Relaxed crystal structures

NaCuMnSe2 (P3m1), relaxed in r2SCAN:
{"group": "P3m1", "cell": {"a": 4.091, "c": 7.164}, "sites": [["Na", "1a", 0, 0, 0], ["Cu", "1b", "1/3", "2/3", 0.3534], ["Mn", "1c", "2/3", "1/3", 0.59], ["Se", "1b", "1/3", "2/3", 0.7218], ["Se", "1c", "2/3", "1/3", 0.2447]]}

NaCuMnSe2 (P63mc), relaxed in r2SCAN:
{"group": "P6_3mc", "cell": {"a": 4.079, "c": 14.639}, "sites": [["Na", "2a", 0, 0, 0], ["Se", "2b", "2/3", "1/3", 0.124], ["Cu", "2b", "1/3", "2/3", 0.1772], ["Mn", "2b", "2/3", "1/3", 0.293], ["Se", "2b", "1/3", "2/3", 0.3578]]}

NaCu4TeSe3 (P-6m2), relaxed in r2SCAN:
{"group": "P-6m2", "cell": {"a": 4.039, "c": 26.178}, "sites": [["Na", "1a", 0, 0, 0], ["Na", "1b", 0, 0, 0.5], ["Te", "2h", "1/3", "2/3", 0.0837], ["Cu", "2i", "2/3", "1/3", 0.1209], ["Cu", "2h", "1/3", "2/3", 0.1833], ["Se", "2g", 0, 0, 0.2111], ["Se", "2g", 0, 0, 0.3037], ["Cu", "2i", "2/3", "1/3", 0.3306], ["Cu", "2h", "1/3", "2/3", 0.4106], ["Se", "2i", "2/3", "1/3", 0.4235]]}

NaCu4TeSe3 (P-6m2), no spin, relaxed in r2SCAN:
{"group": "P-6m2", "cell": {"a": 4.061, "c": 26.311}, "sites": [["Na", "1e", "2/3", "1/3", 0], ["Na", "1b", 0, 0, 0.5], ["Te", "2h", "1/3", "2/3", 0.0834], ["Cu", "2g", 0, 0, 0.1145], ["Cu", "2h", "1/3", "2/3", 0.186], ["Se", "2g", 0, 0, 0.2118], ["Se", "2g", 0, 0, 0.3055], ["Cu", "2i", "2/3", "1/3", 0.3311], ["Cu", "2h", "1/3", "2/3", 0.4111], ["Se", "2i", "2/3", "1/3", 0.424]]}

NaCuMn3Se4 (Pmn21), relaxed in r2SCAN:
{"group": "Pmn2_1", "cell": {"a": 4.128, "b": 7.096, "c": 14.622}, "sites": [["Na", "2a", 0, 0.8985, 0], ["Se", "2a", 0, 0.2368, 0.1304], ["Se", "2a", 0, 0.2396, 0.638], ["Cu", "2a", 0, -0.0877, 0.2016], ["Mn", "2a", 0, 0.5828, 0.6791], ["Mn", "2a", 0, 0.2395, 0.3012], ["Mn", "2a", 0, 0.2434, 0.8097], ["Se", "2a", 0, -0.0809, 0.3742], ["Se", "2a", 0, 0.5872, 0.8563]]}

NaCuMn3Se4 (Cm), relaxed in r2SCAN:
{"group": "Cm", "cell": {"a": 15.25, "b": 4.125, "c": 7.074, "beta": 101.86}, "sites": [["Na", "2a", 0, 0, 0.095], ["Se", "2a", 0.1309, 0, 0.8031], ["Se", "2a", 0.1398, 0.5, 0.282], ["Cu", "2a", 0.2013, 0, 0.1579], ["Mn", "2a", 0.1793, 0.5, 0.6439], ["Mn", "2a", 0.2983, 0, 0.8744], ["Mn", "2a", 0.3079, 0.5, 0.3602], ["Se", "2a", 0.3715, 0, 0.226], ["Se", "2a", 0.3525, 0.5, 0.7253]]}

NaCuMn3Se4 (Pmm2), relaxed in r2SCAN:
{"group": "Pmm2", "cell": {"a": 4.121, "b": 14.975, "c": 7.078}, "sites": [["Na", "1a", 0, 0, 0.099], ["Na", "1d", 0.5, 0.5, 0.2979], ["Se", "2h", 0.5, 0.1288, 0.2774], ["Se", "2g", 0, 0.1451, 0.7839], ["Mn", "2g", 0, 0.1924, 0.4398], ["Mn", "2h", 0.5, 0.1997, 0.957], ["Cu", "2h", 0.5, 0.2983, 0.2849], ["Mn", "2g", 0, 0.3183, 0.7792], ["Se", "2g", 0, 0.3598, 0.4363], ["Se", "2h", 0.5, 0.3662, 0.9598]]}

NaCu4Se3 (R-3m), relaxed in r2SCAN:
{"group": "R-3m", "cell": {"a": 4.015, "c": 31.205}, "sites": [["Na", "3b", 0, 0, 0.5], ["Se", "3a", 0, 0, 0], ["Se", "6c", 0, 0, 0.227], ["Cu", "6c", 0, 0, 0.3033], ["Cu", "6c", 0, 0, 0.0839]]}

NaCuMg3Se4 (Pmm2), relaxed in r2SCAN:
{"group": "Pmm2", "cell": {"a": 4.203, "b": 15.111, "c": 7.247}, "sites": [["Na", "1a", 0, 0, 0.099], ["Na", "1d", 0.5, 0.5, 0.297], ["Se", "2h", 0.5, 0.128, 0.2866], ["Se", "2g", 0, 0.1505, 0.7959], ["Mg", "2g", 0, 0.1874, 0.4505], ["Mg", "2h", 0.5, 0.198, 0.967], ["Cu", "2h", 0.5, 0.3006, 0.2968], ["Mg", "2g", 0, 0.3363, 0.786], ["Se", "2g", 0, 0.3582, 0.4369], ["Se", "2h", 0.5, 0.368, 0.9746]]}

NaCuMn3Se4 (Cm), relaxed in r2SCAN:
{"group": "Cm", "cell": {"a": 29.659, "b": 4.115, "c": 7.107, "beta": 94.82}, "sites": [["Na", "2a", 0, 0, 0.901], ["Na", "2a", 0.2508, 0.5, 0.7829], ["Se", "2a", 0.065, 0.5, 0.7421], ["Se", "2a", 0.9342, 0.5, 0.7067], ["Se", "2a", 0.0735, 0, 0.2375], ["Se", "2a", 0.9256, 0, 0.1963], ["Mn", "2a", 0.0969, 0, 0.5893], ["Mn", "2a", 0.902, 0, 0.5335], ["Mn", "2a", 0.1013, 0.5, 0.0739], ["Mn", "2a", 0.8984, 0.5, 0.0109], ["Cu", "2a", 0.1505, 0.5, 0.7643], ["Cu", "2a", 0.8461, 0.5, 0.664], ["Mn", "2a", 0.1615, 0, 0.2732], ["Mn", "2a", 0.8387, 0, 0.1769], ["Se", "2a", 0.1817, 0, 0.6227], ["Se", "2a", 0.8176, 0, 0.5057], ["Se", "2a", 0.1857, 0.5, 0.1005], ["Se", "2a", 0.8137, 0.5, 0.9833]]}
